Relaxed crystal structures

Ba2Rh2In (C2/c), relaxed in r2SCAN:
{"group": "C2/c", "cell": {"a": 10.659, "b": 6.336, "c": 8.201, "beta": 103.44}, "sites": [["Ba", "8f", 0.1472, 0.1342, 0.1448], ["Rh", "8f", 0.1421, 0.3488, 0.5099], ["In", "4e", 0, 0.592, 0.25]]}

BaPtAl (P213), relaxed in r2SCAN:
{"group": "P2_13", "cell": {"a": 6.893}, "sites": [["Ba", "4a", 0.1558, 0.1558, 0.1558], ["Pt", "4a", 0.415, 0.415, 0.415], ["Al", "4a", 0.8515, 0.8515, 0.8515]]}

BaIrSi (P4/nmm), relaxed in r2SCAN:
{"group": "P4/nmm", "origin": 2, "cell": {"a": 4.123, "c": 9.974}, "sites": [["Ba", "2c", 0.25, 0.25, 0.2896], ["Ir", "2a", 0.75, 0.25, 0], ["Si", "2c", 0.25, 0.25, 0.8793]]}

BaIrSi (P4/nmm), relaxed in PBEsol:
{"group": "P4/nmm", "origin": 2, "cell": {"a": 4.097, "c": 9.591}, "sites": [["Ba", "2c", 0.25, 0.25, 0.2947], ["Ir", "2a", 0.75, 0.25, 0], ["Si", "2c", 0.25, 0.25, 0.8724]]}

BaIrGe (P4/nmm), relaxed in r2SCAN:
{"group": "P4/nmm", "origin": 2, "cell": {"a": 4.21, "c": 9.814}, "sites": [["Ba", "2c", 0.25, 0.25, 0.2884], ["Ir", "2a", 0.75, 0.25, 0], ["Ge", "2c", 0.25, 0.25, 0.8682]]}

BaPtAl (P4/nmm), relaxed in r2SCAN:
{"group": "P4/nmm", "origin": 2, "cell": {"a": 4.243, "c": 9.709}, "sites": [["Ba", "2c", 0.25, 0.25, 0.3026], ["Al", "2a", 0.75, 0.25, 0], ["Pt", "2c", 0.25, 0.25, 0.8606]]}

BaIrSi (Cmce), relaxed in r2SCAN:
{"group": "Cmce", "cell": {"a": 10.29, "b": 7.849, "c": 7.834}, "sites": [["Ba", "8d", 0.1889, 0, 0], ["Ir", "8f", 0, 0.1284, 0.371], ["Si", "8f", 0, 0.1664, 0.6662]]}

BaIrSi (Cmce), relaxed in PBEsol:
{"group": "Cmce", "cell": {"a": 10.043, "b": 7.837, "c": 7.805}, "sites": [["Ba", "8d", 0.1888, 0, 0], ["Ir", "8f", 0, 0.1274, 0.3709], ["Si", "8f", 0, 0.1674, 0.6664]]}
